Relaxed structures from a DFT study of an adlayer of CH2CHCH2 on Co/Si-terminated CoSi(100)

They can include metastable forms and reference structures, such as a clean host or a free molecule. Learned potentials proposed many of the starting structures, and made any amorphous part.

A slab (C9Co48H15Si48), relaxed in rev-vdW-DF2 with the first 48 atoms held:
120
Lattice="12.4992 0 0 -3.1248 9.3744 0 0 0 27.5" pbc="T T F"
Co 0 2.219 6
Co 6.25 2.219 6
Co 3.125 5.344 6
Co 9.374 5.344 6
Co 0 8.469 6
Co 6.25 8.469 6
Si 0.983 0 6.055
Si 7.232 0 6.055
Si 4.107 3.125 6.055
Si 10.357 3.125 6.055
Si 0.983 6.25 6.055
Si 7.232 6.25 6.055
Si 4.687 0.58 6.874
Si 10.937 0.58 6.874
Co 2.468 1.562 6.929
Co 8.718 1.562 6.929
Si 1.562 3.704 6.874
Si 7.812 3.704 6.874
Co -0.657 4.687 6.929
Co 5.593 4.687 6.929
Si -1.562 6.829 6.874
Si 4.687 6.829 6.874
Co 2.468 7.812 6.929
Co 8.718 7.812 6.929
Co 4.687 2.468 8.21
Co 10.937 2.468 8.21
Co 1.562 5.593 8.21
Co 7.812 5.593 8.21
Co -1.562 8.718 8.21
Co 4.687 8.718 8.21
Si 0.58 1.562 8.264
Si 6.829 1.562 8.264
Si 3.704 4.687 8.264
Si 9.954 4.687 8.264
Si 0.58 7.812 8.264
Si 6.829 7.812 8.264
Co 5.344 0 9.138
Co 11.594 0 9.138
Si 3.125 0.983 9.084
Si 9.374 0.983 9.084
Co 2.219 3.125 9.138
Co 8.469 3.125 9.138
Si 0 4.107 9.084
Si 6.25 4.107 9.084
Co -0.906 6.25 9.138
Co 5.344 6.25 9.138
Si 3.125 7.232 9.084
Si 9.374 7.232 9.084
Co 0.013 2.237 10.42
Co 6.263 2.213 10.416
Co 3.132 5.359 10.421
Co 9.393 5.355 10.426
Co 0.03 8.472 10.413
Co 6.268 8.473 10.414
Si 0.989 0.007 10.47
Si 7.234 0 10.489
Si 4.104 3.116 10.485
Si 10.357 3.127 10.499
Si 0.98 6.248 10.517
Si 7.236 6.254 10.493
Si 4.705 0.542 11.344
Si 10.946 0.547 11.345
Co 2.48 1.518 11.311
Co 8.72 1.528 11.322
Si 1.569 3.699 11.285
Si 7.812 3.704 11.28
Co 5.601 4.656 11.292
Si -1.52 6.817 11.31
Si 4.704 6.812 11.296
Co 8.725 7.816 11.322
Co -0.651 4.664 11.408
Co 2.478 7.801 11.361
Co 4.712 2.443 12.567
Co 10.944 2.421 12.569
Co 1.585 5.584 12.626
Co 7.86 5.625 12.608
Co -1.495 8.738 12.552
Co 4.756 8.714 12.585
Si 0.579 1.532 12.838
Si 6.843 1.524 12.832
Si 9.991 4.653 12.85
Si 3.743 4.67 12.871
Si 0.607 7.798 12.886
Si 6.866 7.822 12.853
Co 2.25 3.071 13.301
Co 8.43 3.111 13.343
Si 6.326 4.043 13.433
Co 5.363 6.184 13.386
Si 9.489 7.163 13.399
Co -0.924 6.208 13.529
Si 3.251 7.137 13.471
Si 3.173 0.95 13.57
Si 9.413 0.982 13.597
Si 0.129 3.943 13.609
Co 2.31 9.231 13.557
Co 8.566 9.203 13.564
C 5.87 0.496 15.493
C 9.564 0.665 15.498
C 3.328 0.81 15.487
C -0.415 4.024 15.462
C -1.191 5.308 15.452
C -0.544 6.548 15.536
C 7.642 9.14 15.489
C 1.45 9.345 15.519
C 12.089 0.229 15.552
H 6.023 1.576 15.568
H -0.209 1.288 15.729
H -1.037 3.164 15.737
H 10.236 5.249 15.666
H 0.533 6.542 15.724
H 7.452 8.084 15.702
H 1.328 8.31 15.836
H 3.57 9.252 15.848
H 8.679 0.177 15.923
H 3.478 1.805 15.936
H -1.082 7.431 15.884
H -2.749 8.926 15.888
H 2.468 0.322 15.961
H 9.744 1.613 16.029
H 0.466 4.068 16.124

A slab (C9Co48H15Si48), relaxed in rev-vdW-DF2 with the first 48 atoms held:
120
Lattice="12.4992 0 0 -3.1248 9.3744 0 0 0 27.5" pbc="T T F"
Co 0 2.219 6
Co 6.25 2.219 6
Co 3.125 5.344 6
Co 9.374 5.344 6
Co 0 8.469 6
Co 6.25 8.469 6
Si 0.983 0 6.055
Si 7.232 0 6.055
Si 4.107 3.125 6.055
Si 10.357 3.125 6.055
Si 0.983 6.25 6.055
Si 7.232 6.25 6.055
Si 4.687 0.58 6.874
Si 10.937 0.58 6.874
Co 2.468 1.562 6.929
Co 8.718 1.562 6.929
Si 1.562 3.704 6.874
Si 7.812 3.704 6.874
Co -0.657 4.687 6.929
Co 5.593 4.687 6.929
Si -1.562 6.829 6.874
Si 4.687 6.829 6.874
Co 2.468 7.812 6.929
Co 8.718 7.812 6.929
Co 4.687 2.468 8.21
Co 10.937 2.468 8.21
Co 1.562 5.593 8.21
Co 7.812 5.593 8.21
Co -1.562 8.718 8.21
Co 4.687 8.718 8.21
Si 0.58 1.562 8.264
Si 6.829 1.562 8.264
Si 3.704 4.687 8.264
Si 9.954 4.687 8.264
Si 0.58 7.812 8.264
Si 6.829 7.812 8.264
Co 5.344 0 9.138
Co 11.594 0 9.138
Si 3.125 0.983 9.084
Si 9.374 0.983 9.084
Co 2.219 3.125 9.138
Co 8.469 3.125 9.138
Si 0 4.107 9.084
Si 6.25 4.107 9.084
Co -0.906 6.25 9.138
Co 5.344 6.25 9.138
Si 3.125 7.232 9.084
Si 9.374 7.232 9.084
Co 0.017 2.229 10.428
Co 6.256 2.231 10.419
Co 3.153 5.346 10.415
Co 9.393 5.351 10.414
Co 0.013 8.482 10.419
Co 6.262 8.462 10.42
Si 0.983 0.001 10.499
Si 4.105 3.123 10.51
Si 10.361 3.129 10.495
Si 0.988 6.257 10.466
Si 7.235 6.253 10.488
Si 4.103 9.365 10.489
Si 4.688 0.579 11.283
Si 10.936 0.581 11.284
Co 8.728 1.529 11.294
Si 1.598 3.687 11.309
Si 7.831 3.686 11.292
Co -0.654 4.692 11.324
Si -1.552 6.799 11.345
Si 4.706 6.792 11.346
Co 2.479 7.771 11.309
Co 8.719 7.781 11.328
Co 2.474 1.541 11.394
Co 5.607 4.676 11.352
Co 1.621 5.609 12.545
Co 4.704 2.471 12.621
Co 10.991 2.507 12.615
Co 7.878 5.589 12.582
Co -1.558 8.672 12.576
Co 4.708 8.687 12.577
Si 0.62 1.528 12.848
Si 3.718 4.675 12.841
Si 0.58 7.779 12.837
Si 6.833 7.763 12.842
Si 6.865 1.545 12.874
Si 9.99 4.7 12.859
Co 2.238 9.332 13.301
Co 8.425 9.365 13.349
Si 9.45 0.919 13.436
Co 8.49 3.059 13.382
Si 0.122 4.041 13.411
Si 6.382 4.002 13.457
Si 3.236 0.818 13.606
Co 2.207 3.086 13.554
Co -0.811 6.086 13.568
Co 5.423 6.079 13.562
Si 3.152 7.206 13.568
Si 9.404 7.23 13.593
C 2.849 0.995 15.492
C 2.863 2.491 15.477
C -1.744 6.049 15.496
C 4.502 6.109 15.504
C -0.446 6.578 15.542
C 5.816 6.587 15.539
C 9.522 6.909 15.491
C 3.296 7.006 15.48
H 3.847 2.953 15.604
C 1.724 3.304 15.584
H 1.855 0.587 15.731
H 10.61 4.992 15.739
H -0.31 7.652 15.686
H 5.998 7.659 15.664
H 4.322 5.062 15.761
H 0.773 2.846 15.878
H 1.847 4.348 15.878
H 6.613 5.93 15.888
H 0.372 5.953 15.899
H 8.641 6.388 15.883
H 2.41 6.556 15.945
H 3.495 7.984 15.946
H 9.664 7.853 16.04
H 3.614 0.552 16.15

A slab (C9Co48H15Si48), relaxed in rev-vdW-DF2 with the first 48 atoms held:
120
Lattice="12.4992 0 0 -3.1248 9.3744 0 0 0 27.5" pbc="T T F"
Co 0 2.219 6
Co 6.25 2.219 6
Co 3.125 5.344 6
Co 9.374 5.344 6
Co 0 8.469 6
Co 6.25 8.469 6
Si 0.983 0 6.055
Si 7.232 0 6.055
Si 4.107 3.125 6.055
Si 10.357 3.125 6.055
Si 0.983 6.25 6.055
Si 7.232 6.25 6.055
Si 4.687 0.58 6.874
Si 10.937 0.58 6.874
Co 2.468 1.562 6.929
Co 8.718 1.562 6.929
Si 1.562 3.704 6.874
Si 7.812 3.704 6.874
Co -0.657 4.687 6.929
Co 5.593 4.687 6.929
Si -1.562 6.829 6.874
Si 4.687 6.829 6.874
Co 2.468 7.812 6.929
Co 8.718 7.812 6.929
Co 4.687 2.468 8.21
Co 10.937 2.468 8.21
Co 1.562 5.593 8.21
Co 7.812 5.593 8.21
Co -1.562 8.718 8.21
Co 4.687 8.718 8.21
Si 0.58 1.562 8.264
Si 6.829 1.562 8.264
Si 3.704 4.687 8.264
Si 9.954 4.687 8.264
Si 0.58 7.812 8.264
Si 6.829 7.812 8.264
Co 5.344 0 9.138
Co 11.594 0 9.138
Si 3.125 0.983 9.084
Si 9.374 0.983 9.084
Co 2.219 3.125 9.138
Co 8.469 3.125 9.138
Si 0 4.107 9.084
Si 6.25 4.107 9.084
Co -0.906 6.25 9.138
Co 5.344 6.25 9.138
Si 3.125 7.232 9.084
Si 9.374 7.232 9.084
Co 0.02 2.244 10.421
Co 6.27 2.243 10.42
Co 9.393 5.343 10.418
Co 3.14 5.354 10.423
Co 0.014 8.468 10.413
Co 6.266 8.462 10.412
Si 7.23 0.006 10.468
Si 4.112 3.13 10.496
Si 10.363 3.139 10.497
Si 0.975 6.244 10.511
Si 7.231 6.234 10.506
Si -2.138 9.371 10.481
Si 4.699 0.539 11.341
Si 10.945 0.56 11.29
Co 2.48 1.516 11.312
Co 8.733 1.523 11.287
Si 1.581 3.701 11.288
Si 7.831 3.681 11.303
Si -1.543 6.817 11.328
Si 4.714 6.815 11.307
Co 2.457 7.805 11.332
Co 8.729 7.787 11.292
Co -0.647 4.673 11.411
Co 5.604 4.665 11.408
Co 4.731 8.739 12.548
Co 4.722 2.422 12.554
Co 10.992 2.449 12.568
Co 1.593 5.595 12.625
Co 7.845 5.565 12.616
Co -1.517 8.742 12.581
Si 6.841 1.537 12.847
Si 0.618 1.554 12.837
Si 6.86 7.788 12.848
Si 3.751 4.673 12.858
Si 9.979 4.671 12.852
Si 0.587 7.802 12.876
Co 2.276 3.077 13.311
Si 9.48 0.914 13.443
Co 8.524 3.025 13.361
Si 3.219 7.153 13.413
Si 9.425 7.212 13.429
Co 8.467 9.318 13.401
Co -0.948 6.215 13.544
Co 5.346 6.231 13.505
Si 3.2 0.947 13.59
Si 0.161 3.979 13.601
Si 6.385 3.962 13.626
Co 2.31 9.218 13.555
C -0.419 3.988 15.441
C -1.235 5.247 15.449
C 5.904 0.415 15.499
C 3.353 0.761 15.507
C 5.911 4.158 15.501
C 5.171 5.461 15.478
C 5.82 6.704 15.477
C 1.471 9.288 15.518
H 6.082 1.486 15.597
H 10.189 5.149 15.631
C -0.638 6.509 15.572
H 6.903 6.743 15.623
H -0.998 3.086 15.676
H 4.105 5.425 15.728
H 0.434 6.539 15.784
H 5.281 7.605 15.776
H 1.334 8.244 15.803
H 3.603 9.158 15.839
H 5.279 3.331 15.851
H -1.219 7.364 15.921
H 2.484 0.259 15.952
H 3.497 1.74 15.991
H 0.457 4.05 16.108
H 6.829 4.198 16.111

A slab (C9Co48H15Si48), relaxed in rev-vdW-DF2 with the first 48 atoms held:
120
Lattice="12.4992 0 0 -3.1248 9.3744 0 0 0 27.5" pbc="T T F"
Co 0 2.219 6
Co 6.25 2.219 6
Co 3.125 5.344 6
Co 9.374 5.344 6
Co 0 8.469 6
Co 6.25 8.469 6
Si 0.983 0 6.055
Si 7.232 0 6.055
Si 4.107 3.125 6.055
Si 10.357 3.125 6.055
Si 0.983 6.25 6.055
Si 7.232 6.25 6.055
Si 4.687 0.58 6.874
Si 10.937 0.58 6.874
Co 2.468 1.562 6.929
Co 8.718 1.562 6.929
Si 1.562 3.704 6.874
Si 7.812 3.704 6.874
Co -0.657 4.687 6.929
Co 5.593 4.687 6.929
Si -1.562 6.829 6.874
Si 4.687 6.829 6.874
Co 2.468 7.812 6.929
Co 8.718 7.812 6.929
Co 4.687 2.468 8.21
Co 10.937 2.468 8.21
Co 1.562 5.593 8.21
Co 7.812 5.593 8.21
Co -1.562 8.718 8.21
Co 4.687 8.718 8.21
Si 0.58 1.562 8.264
Si 6.829 1.562 8.264
Si 3.704 4.687 8.264
Si 9.954 4.687 8.264
Si 0.58 7.812 8.264
Si 6.829 7.812 8.264
Co 5.344 0 9.138
Co 11.594 0 9.138
Si 3.125 0.983 9.084
Si 9.374 0.983 9.084
Co 2.219 3.125 9.138
Co 8.469 3.125 9.138
Si 0 4.107 9.084
Si 6.25 4.107 9.084
Co -0.906 6.25 9.138
Co 5.344 6.25 9.138
Si 3.125 7.232 9.084
Si 9.374 7.232 9.084
Co 0.013 2.238 10.419
Co 6.263 2.216 10.417
Co 3.129 5.357 10.422
Co 9.394 5.352 10.427
Co 0.028 8.473 10.411
Co 6.265 8.47 10.417
Si 0.989 0.006 10.469
Si 7.232 0.003 10.486
Si 4.104 3.116 10.485
Si 10.358 3.127 10.506
Si 0.976 6.247 10.518
Si 7.238 6.249 10.49
Si 4.705 0.544 11.344
Si 10.942 0.55 11.329
Co 2.479 1.518 11.314
Co 8.721 1.528 11.321
Si 1.566 3.699 11.288
Si 7.816 3.705 11.284
Co 5.603 4.656 11.293
Si -1.523 6.822 11.309
Si 4.697 6.808 11.295
Co 8.728 7.816 11.312
Co -0.654 4.666 11.418
Co 2.469 7.801 11.36
Co 4.71 2.446 12.57
Co 10.949 2.405 12.579
Co 1.581 5.588 12.628
Co 7.859 5.634 12.612
Co -1.496 8.748 12.556
Co 4.743 8.713 12.574
Si 0.582 1.53 12.834
Si 6.842 1.528 12.828
Si 6.849 7.821 12.808
Si 3.737 4.672 12.859
Si 9.992 4.654 12.863
Si 0.603 7.805 12.889
Co 2.25 3.073 13.308
Co 8.436 3.106 13.349
Si 6.331 4.046 13.433
Co 5.358 6.184 13.388
Si 9.477 7.191 13.397
Co -0.94 6.23 13.536
Si 3.245 7.14 13.471
Si 3.178 0.946 13.576
Si 9.404 0.975 13.61
Si 0.128 3.953 13.611
Co 2.312 9.239 13.556
Co 8.511 9.237 13.573
C 11.06 0.382 15.488
C 5.877 0.538 15.483
C 9.57 0.613 15.502
C 3.328 0.79 15.493
H 5.993 1.623 15.543
C -0.413 4.034 15.462
C -1.179 5.324 15.457
C -0.519 6.557 15.533
C 8.538 8.48 15.536
C 1.47 9.351 15.524
H -1.042 3.179 15.734
H 10.251 5.274 15.689
H 0.56 6.542 15.705
H 7.908 7.602 15.717
H 11.686 1.236 15.761
H 5.886 9.077 15.766
H 3.604 9.329 15.836
H 2.471 0.275 15.947
H -1.041 7.445 15.893
H 1.376 8.317 15.855
H 9.551 8.408 15.94
H 3.448 1.779 15.961
H 0.468 4.066 16.124
H 9.263 1.441 16.159

A slab (C12Co48H20Si48), relaxed in rev-vdW-DF2 with the first 48 atoms held:
128
Lattice="12.4992 0 0 -3.1248 9.3744 0 0 0 27.5" pbc="T T F"
Co 0 2.219 6
Co 6.25 2.219 6
Co 3.125 5.344 6
Co 9.374 5.344 6
Co 0 8.469 6
Co 6.25 8.469 6
Si 0.983 0 6.055
Si 7.232 0 6.055
Si 4.107 3.125 6.055
Si 10.357 3.125 6.055
Si 0.983 6.25 6.055
Si 7.232 6.25 6.055
Si 4.687 0.58 6.874
Si 10.937 0.58 6.874
Co 2.468 1.562 6.929
Co 8.718 1.562 6.929
Si 1.562 3.704 6.874
Si 7.812 3.704 6.874
Co -0.657 4.687 6.929
Co 5.593 4.687 6.929
Si -1.562 6.829 6.874
Si 4.687 6.829 6.874
Co 2.468 7.812 6.929
Co 8.718 7.812 6.929
Co 4.687 2.468 8.21
Co 10.937 2.468 8.21
Co 1.562 5.593 8.21
Co 7.812 5.593 8.21
Co -1.562 8.718 8.21
Co 4.687 8.718 8.21
Si 0.58 1.562 8.264
Si 6.829 1.562 8.264
Si 3.704 4.687 8.264
Si 9.954 4.687 8.264
Si 0.58 7.812 8.264
Si 6.829 7.812 8.264
Co 5.344 0 9.138
Co 11.594 0 9.138
Si 3.125 0.983 9.084
Si 9.374 0.983 9.084
Co 2.219 3.125 9.138
Co 8.469 3.125 9.138
Si 0 4.107 9.084
Si 6.25 4.107 9.084
Co -0.906 6.25 9.138
Co 5.344 6.25 9.138
Si 3.125 7.232 9.084
Si 9.374 7.232 9.084
Co 0.016 2.229 10.424
Co 6.265 2.229 10.424
Co 3.145 5.344 10.412
Co 9.394 5.344 10.412
Co 0.018 8.485 10.417
Co 6.268 8.485 10.417
Si 0.985 0.004 10.495
Si 7.235 0.004 10.495
Si 4.106 3.119 10.506
Si 10.355 3.119 10.506
Si 0.985 6.254 10.467
Si 7.235 6.255 10.467
Si 4.694 0.576 11.285
Si 10.944 0.576 11.285
Si 1.594 3.684 11.311
Si 7.844 3.684 11.311
Co -0.658 4.686 11.329
Co 5.592 4.686 11.329
Si -1.55 6.791 11.337
Si 4.7 6.791 11.336
Co 2.474 7.77 11.307
Co 8.724 7.77 11.308
Co 2.477 1.541 11.396
Co 8.726 1.541 11.396
Co 1.609 5.604 12.549
Co 7.858 5.604 12.549
Co 4.714 2.476 12.62
Co 10.963 2.476 12.62
Co -1.546 8.661 12.557
Co 4.704 8.662 12.557
Si 3.713 4.682 12.839
Si 9.963 4.682 12.839
Si 0.581 7.773 12.833
Si 6.831 7.773 12.833
Si 0.617 1.541 12.858
Si 6.867 1.541 12.857
Co 2.242 9.329 13.306
Co 8.492 9.329 13.306
Si 0.106 4.021 13.412
Si 6.355 4.021 13.412
Si 3.24 0.819 13.602
Si 9.489 0.818 13.602
Co 2.212 3.087 13.553
Co 8.461 3.087 13.553
Co -0.828 6.075 13.569
Co 5.421 6.075 13.569
Si 3.159 7.202 13.57
Si 9.408 7.202 13.571
C 2.846 0.997 15.487
C 9.094 0.997 15.487
C 2.873 2.494 15.475
C 9.121 2.493 15.475
C -1.757 6.096 15.504
C 4.493 6.096 15.504
C -0.444 6.585 15.54
C 5.806 6.584 15.54
C 3.281 6.985 15.484
C 9.531 6.984 15.484
H 3.859 2.949 15.603
H 10.108 2.948 15.603
C 1.739 3.312 15.583
C 7.988 3.313 15.583
H 1.847 0.599 15.723
H 8.095 0.599 15.721
H -0.273 7.655 15.67
H 5.978 7.655 15.671
H 4.32 5.047 15.76
H 10.571 5.047 15.76
H 0.786 2.859 15.88
H 7.035 2.86 15.88
H 1.866 4.357 15.875
H 8.116 4.357 15.875
H 0.355 5.937 15.9
H 6.605 5.936 15.9
H 2.394 6.52 15.932
H 8.644 6.519 15.932
H 3.465 7.955 15.972
H 9.714 7.955 15.973
H 3.603 0.546 16.148
H 9.85 0.544 16.148

A slab (C12Co48H20Si48), relaxed in rev-vdW-DF2 with the first 48 atoms held:
128
Lattice="12.4992 0 0 -3.1248 9.3744 0 0 0 27.5" pbc="T T F"
Co 0 2.219 6
Co 6.25 2.219 6
Co 3.125 5.344 6
Co 9.374 5.344 6
Co 0 8.469 6
Co 6.25 8.469 6
Si 0.983 0 6.055
Si 7.232 0 6.055
Si 4.107 3.125 6.055
Si 10.357 3.125 6.055
Si 0.983 6.25 6.055
Si 7.232 6.25 6.055
Si 4.687 0.58 6.874
Si 10.937 0.58 6.874
Co 2.468 1.562 6.929
Co 8.718 1.562 6.929
Si 1.562 3.704 6.874
Si 7.812 3.704 6.874
Co -0.657 4.687 6.929
Co 5.593 4.687 6.929
Si -1.562 6.829 6.874
Si 4.687 6.829 6.874
Co 2.468 7.812 6.929
Co 8.718 7.812 6.929
Co 4.687 2.468 8.21
Co 10.937 2.468 8.21
Co 1.562 5.593 8.21
Co 7.812 5.593 8.21
Co -1.562 8.718 8.21
Co 4.687 8.718 8.21
Si 0.58 1.562 8.264
Si 6.829 1.562 8.264
Si 3.704 4.687 8.264
Si 9.954 4.687 8.264
Si 0.58 7.812 8.264
Si 6.829 7.812 8.264
Co 5.344 0 9.138
Co 11.594 0 9.138
Si 3.125 0.983 9.084
Si 9.374 0.983 9.084
Co 2.219 3.125 9.138
Co 8.469 3.125 9.138
Si 0 4.107 9.084
Si 6.25 4.107 9.084
Co -0.906 6.25 9.138
Co 5.344 6.25 9.138
Si 3.125 7.232 9.084
Si 9.374 7.232 9.084
Co 0.021 2.243 10.418
Co 6.271 2.243 10.418
Co 3.143 5.347 10.417
Co 9.392 5.347 10.417
Co 0.012 8.468 10.416
Co 6.262 8.468 10.416
Si 4.112 3.146 10.488
Si 10.361 3.146 10.488
Si 0.981 6.23 10.502
Si 7.23 6.23 10.502
Si -2.143 9.367 10.482
Si 4.107 9.367 10.482
Si 4.699 0.575 11.263
Si 10.949 0.575 11.263
Co 2.476 1.554 11.311
Co 8.725 1.554 11.311
Si 1.584 3.67 11.348
Si 7.833 3.67 11.348
Si -1.556 6.802 11.34
Si 4.694 6.802 11.34
Co 2.472 7.761 11.323
Co 8.721 7.761 11.323
Co -0.655 4.679 11.374
Co 5.594 4.679 11.374
Co 4.755 2.491 12.566
Co 11.004 2.491 12.567
Co 1.592 5.532 12.601
Co 7.841 5.532 12.601
Co -1.558 8.714 12.57
Co 4.691 8.714 12.57
Si 0.611 1.56 12.818
Si 6.86 1.56 12.819
Si 0.586 7.764 12.82
Si 6.836 7.765 12.819
Si 3.718 4.668 12.872
Si 9.968 4.668 12.871
Co 2.196 9.346 13.315
Co 8.446 9.346 13.315
Si 3.236 0.876 13.402
Si 9.486 0.876 13.402
Co -0.86 6.165 13.523
Co 5.39 6.165 13.523
Co 2.306 2.958 13.573
Co 8.555 2.958 13.573
Si 3.148 7.2 13.567
Si 9.397 7.2 13.567
Si 0.049 4.041 13.672
Si 6.299 4.041 13.671
C 2.494 2.24 15.545
C 8.742 2.24 15.544
C 1.741 3.432 15.498
C 7.989 3.432 15.497
C 0.238 3.476 15.519
C 6.487 3.477 15.518
C -1.737 6.227 15.495
C 4.512 6.227 15.496
C -0.443 6.762 15.473
C 5.807 6.761 15.474
C 3.275 7.076 15.489
C 9.524 7.075 15.489
H -0.195 2.47 15.625
H 6.053 2.471 15.626
H -0.311 7.842 15.575
H 5.94 7.842 15.575
H 2.247 4.369 15.749
H 8.496 4.369 15.749
H 1.974 1.305 15.783
H 8.221 1.305 15.782
H 4.378 5.178 15.773
H 10.628 5.178 15.772
H 0.395 6.16 15.825
H 6.645 6.159 15.825
H 3.536 2.283 15.874
H 9.783 2.283 15.875
H 3.437 8.067 15.938
H 9.686 8.067 15.939
H 2.414 6.595 15.969
H 8.663 6.593 15.969
H -0.166 4.138 16.299
H 6.083 4.14 16.299

A slab (C12Co48H20Si48), relaxed in rev-vdW-DF2 with the first 48 atoms held:
128
Lattice="12.4992 0 0 -3.1248 9.3744 0 0 0 27.5" pbc="T T F"
Co 0 2.219 6
Co 6.25 2.219 6
Co 3.125 5.344 6
Co 9.374 5.344 6
Co 0 8.469 6
Co 6.25 8.469 6
Si 0.983 0 6.055
Si 7.232 0 6.055
Si 4.107 3.125 6.055
Si 10.357 3.125 6.055
Si 0.983 6.25 6.055
Si 7.232 6.25 6.055
Si 4.687 0.58 6.874
Si 10.937 0.58 6.874
Co 2.468 1.562 6.929
Co 8.718 1.562 6.929
Si 1.562 3.704 6.874
Si 7.812 3.704 6.874
Co -0.657 4.687 6.929
Co 5.593 4.687 6.929
Si -1.562 6.829 6.874
Si 4.687 6.829 6.874
Co 2.468 7.812 6.929
Co 8.718 7.812 6.929
Co 4.687 2.468 8.21
Co 10.937 2.468 8.21
Co 1.562 5.593 8.21
Co 7.812 5.593 8.21
Co -1.562 8.718 8.21
Co 4.687 8.718 8.21
Si 0.58 1.562 8.264
Si 6.829 1.562 8.264
Si 3.704 4.687 8.264
Si 9.954 4.687 8.264
Si 0.58 7.812 8.264
Si 6.829 7.812 8.264
Co 5.344 0 9.138
Co 11.594 0 9.138
Si 3.125 0.983 9.084
Si 9.374 0.983 9.084
Co 2.219 3.125 9.138
Co 8.469 3.125 9.138
Si 0 4.107 9.084
Si 6.25 4.107 9.084
Co -0.906 6.25 9.138
Co 5.344 6.25 9.138
Si 3.125 7.232 9.084
Si 9.374 7.232 9.084
Co 0.018 2.239 10.418
Co 6.269 2.236 10.413
Co 3.14 5.355 10.425
Co 9.391 5.355 10.422
Co 0.02 8.47 10.41
Co 6.269 8.467 10.411
Si 0.986 0.004 10.471
Si 7.234 0.003 10.468
Si 4.111 3.129 10.492
Si 10.359 3.13 10.495
Si 0.979 6.243 10.512
Si 7.23 6.244 10.504
Si 4.699 0.541 11.336
Si 10.948 0.539 11.336
Co 2.476 1.517 11.31
Co 8.724 1.517 11.303
Si 1.574 3.697 11.287
Si 7.819 3.699 11.282
Si -1.525 6.813 11.313
Si 4.715 6.809 11.312
Co 2.462 7.81 11.334
Co 8.721 7.81 11.327
Co -0.648 4.662 11.41
Co 5.6 4.667 11.393
Co 4.71 2.417 12.549
Co 4.736 8.728 12.549
Co 10.954 2.411 12.551
Co 1.595 5.589 12.627
Co 7.832 5.595 12.614
Co -1.509 8.732 12.556
Si 0.579 1.525 12.834
Si 6.839 1.532 12.825
Si 6.838 7.804 12.833
Si 3.745 4.664 12.857
Si 9.986 4.665 12.855
Si 0.599 7.804 12.881
Co 2.253 3.068 13.307
Co 8.495 3.075 13.303
Si 9.47 7.143 13.402
Si 3.222 7.153 13.421
Co -0.921 6.205 13.528
Si 3.18 0.945 13.573
Si 9.416 0.953 13.573
Si 0.135 3.944 13.606
Si 6.368 3.947 13.603
Co 5.33 6.217 13.554
Co 2.309 9.222 13.563
Co 8.547 9.194 13.566
C -1.201 5.3 15.445
C 5.866 0.457 15.5
C 9.562 0.73 15.489
C 3.32 0.784 15.492
C -0.426 4.018 15.456
C 5.971 4.134 15.488
C 5.99 5.63 15.473
C -0.555 6.54 15.536
C 7.627 9.187 15.497
C 1.439 9.315 15.516
C 12.085 0.241 15.552
H 6.027 1.532 15.589
H 6.977 6.087 15.597
C 4.853 6.444 15.584
H -0.181 1.294 15.713
H -1.047 3.155 15.724
H 4.974 3.733 15.725
H 10.225 5.24 15.654
H 0.52 6.532 15.734
H 7.416 8.139 15.724
H 1.311 8.278 15.823
H 3.903 5.985 15.88
H -1.094 7.422 15.885
H 4.974 7.489 15.877
H -2.772 8.918 15.893
H 3.557 9.207 15.863
H 2.457 0.291 15.955
H 8.676 0.286 15.957
H 9.77 1.7 15.967
H 3.467 1.771 15.958
H 0.451 4.058 16.125
H 6.729 3.689 16.153
